Relaxed point defects in Ca3SbBO3 (P63/mmc)

Each is one defect in a periodic cell, named by the atoms that it adds and removes. Nearby atoms may have rearranged, and its site needn't be the most stable one. Unless it was free, the lattice is the bulk crystal's, which may come from another functional.

One interstitial Cl atom (B8Ca24ClO24Sb8, charge -1), loosely relaxed in r2SCAN:
65
Lattice="10.2646 0 0 5.1323 8.8894 0 0 0 12.7817" pbc="T T T"
Cl 5.12 2.937 0.958
Ca 2.683 1.54 1.442
Ca 7.57 1.539 1.444
Ca 5.126 5.779 1.446
Ca 10.252 5.908 1.449
Ca 5.128 8.876 3.093
O 9.063 2.253 3.163
O 11.45 2.26 3.165
B 10.255 2.941 3.182
O 10.25 4.315 3.237
Ca 7.701 4.434 3.23
Ca 12.807 4.436 3.235
O 6.496 6.71 3.166
O 8.875 6.706 3.238
O 11.637 6.699 3.235
O 14.017 6.718 3.165
B 7.687 7.397 3.183
B 12.821 7.397 3.181
O 7.696 8.774 3.162
O 12.801 8.773 3.161
Ca 10.254 8.855 3.234
O 3.931 2.264 3.446
B 5.122 2.956 3.449
O 5.116 4.336 3.44
O 6.319 2.274 3.454
Ca 2.51 1.438 4.974
Ca 7.74 1.434 4.974
Ca 10.256 5.91 4.966
Ca 5.12 5.978 4.973
Sb 7.707 4.444 6.4
Sb 12.811 4.443 6.395
Sb 5.129 8.882 6.375
Sb 10.26 8.857 6.396
Ca 5.131 2.957 7.781
Ca 10.262 2.959 7.824
Ca 7.699 7.397 7.822
Ca 12.828 7.4 7.821
B 2.559 1.471 9.54
B 7.704 1.471 9.541
O 3.749 2.157 9.51
O 6.515 2.159 9.512
O 10.264 4.546 9.527
O 5.132 4.552 9.516
B 5.131 5.926 9.543
B 10.264 5.92 9.535
O 9.074 6.607 9.526
O 11.455 6.608 9.525
O 2.56 0.097 9.553
O 7.703 0.098 9.553
O 1.371 2.16 9.553
O 8.892 2.159 9.556
Ca 7.725 4.453 9.575
Ca 12.798 4.455 9.582
O 3.942 6.612 9.554
O 6.321 6.611 9.558
Ca 10.264 8.846 9.581
Ca 5.131 8.883 9.593
Ca 5.126 2.949 11.186
Ca 10.265 2.968 11.333
Ca 7.708 7.397 11.334
Ca 12.819 7.395 11.334
Sb 7.858 4.531 12.722
Sb 12.648 4.545 12.73
Sb 10.262 8.662 12.728
Sb 5.128 8.882 12.773

One interstitial Cl atom (B8Ca24ClO24Sb8, charge +1), relaxed in r2SCAN:
65
Lattice="10.2646 0 0 5.1323 8.8894 0 0 0 12.7817" pbc="T T T"
Ca 2.542 1.491 1.342
Ca 5.107 5.97 1.308
Ca 7.734 1.574 1.39
Ca 10.247 5.953 1.351
O 5.137 4.39 3.05
O 13.904 6.695 2.999
O 11.558 7.032 2.954
B 12.827 7.543 3
O 7.877 0.013 3.101
Ca 5.095 0.147 3.071
Ca 10.297 0.113 3.104
O 3.919 2.339 3.116
O 6.296 2.297 3.112
B 5.122 3.017 3.097
Ca 2.627 4.398 3.059
O 10.476 4.439 3.124
O 6.437 6.844 3.075
B 7.678 7.44 3.114
O 7.77 8.813 3.105
O 11.415 2.255 3.163
O 9.037 2.527 3.243
B 10.299 3.076 3.181
Ca 7.615 4.523 3.158
O 8.807 6.656 3.168
Ca 4.982 6.149 4.721
Ca 10.48 6.181 4.697
Ca 2.581 1.475 4.882
Ca 7.677 1.518 4.89
Cl 9.498 4.402 6.295
Sb 10.254 8.846 6.347
Sb 10.246 0.015 6.351
Sb 2.827 4.426 6.353
Sb 6.828 4.425 6.352
Ca 7.662 7.345 7.798
Ca 12.842 7.387 7.825
Ca 4.998 2.714 7.975
Ca 10.455 2.695 7.992
O 8.833 2.184 9.548
Ca 7.625 4.348 9.539
O 10.418 4.441 9.536
B 10.287 5.81 9.51
O 9.039 6.391 9.457
O 7.763 0.047 9.576
B 7.689 1.42 9.583
O 6.462 2.038 9.619
Ca 2.607 4.446 9.637
O 5.121 4.468 9.625
B 5.116 5.842 9.592
O 3.918 6.528 9.586
O 6.295 6.55 9.576
O 11.42 6.599 9.552
Ca 5.115 8.737 9.626
Ca 10.272 8.758 9.591
O 7.791 8.856 9.58
B 2.566 1.333 9.694
O 1.335 1.928 9.742
O 3.695 2.104 9.706
Ca 10.244 2.928 11.349
Ca 7.723 7.296 11.306
Ca 12.806 7.376 11.345
Ca 5.123 2.902 11.386
Sb 7.697 4.443 12.736
Sb 12.808 4.433 12.727
Sb 10.252 8.879 12.723
Sb 15.388 8.885 12.744

One interstitial Cl atom (B8Ca24ClO24Sb8, atomic moments summing to 0.5 μB), loosely relaxed in r2SCAN:
65
Lattice="10.2646 0 0 5.1323 8.8894 0 0 0 12.7817" pbc="T T T"
Sb 15.363 8.86 -0.001
Cl 5.616 3.279 0.824
Ca 2.596 1.495 1.456
Ca 7.647 1.477 1.481
Ca 5.097 5.902 1.492
Ca 10.325 5.96 1.539
Ca 5.113 0.002 3.246
Ca 10.261 0.004 3.169
O 9.054 2.279 3.18
O 11.438 2.262 3.197
B 10.251 2.959 3.208
Ca 7.701 4.443 3.229
O 6.508 6.691 3.181
O 14.025 6.728 3.208
B 7.691 7.393 3.208
B 12.832 7.41 3.23
O 7.677 8.769 3.194
O 12.82 8.783 3.201
O 3.924 2.257 3.278
O 10.258 4.331 3.262
Ca 2.559 4.42 3.254
O 8.886 6.717 3.261
O 11.649 6.715 3.28
O 6.302 2.258 3.405
B 5.113 2.952 3.375
O 5.092 4.327 3.423
Ca 2.532 1.456 4.963
Ca 7.716 1.456 4.99
Ca 10.259 5.919 4.999
Ca 5.121 5.952 4.997
Sb 7.698 4.438 6.391
Sb 12.81 4.432 6.389
Sb 10.25 8.866 6.393
Sb 15.385 8.877 6.377
Ca 10.239 2.944 7.801
Ca 5.124 2.95 7.765
Ca 7.677 7.378 7.804
Ca 12.815 7.386 7.816
O 3.718 2.132 9.445
O 2.535 0.075 9.519
B 2.531 1.446 9.486
O 1.346 2.134 9.513
O 6.49 2.145 9.54
Ca 7.699 4.431 9.545
O 10.246 4.525 9.536
B 10.243 5.899 9.549
O 9.054 6.59 9.538
Ca 10.254 8.817 9.546
O 7.675 0.079 9.565
B 7.679 1.454 9.552
O 8.869 2.138 9.556
O 5.115 4.527 9.552
Ca 12.777 4.452 9.55
B 5.111 5.902 9.56
O 3.919 6.587 9.568
O 6.3 6.589 9.564
O 11.435 6.588 9.555
Ca 15.359 8.852 9.561
Ca 5.004 2.865 11.151
Ca 10.298 2.891 11.283
Ca 7.675 7.447 11.293
Ca 12.796 7.38 11.332
Sb 8.07 4.626 12.698
Sb 12.682 4.459 12.767
Sb 10.219 8.759 12.764
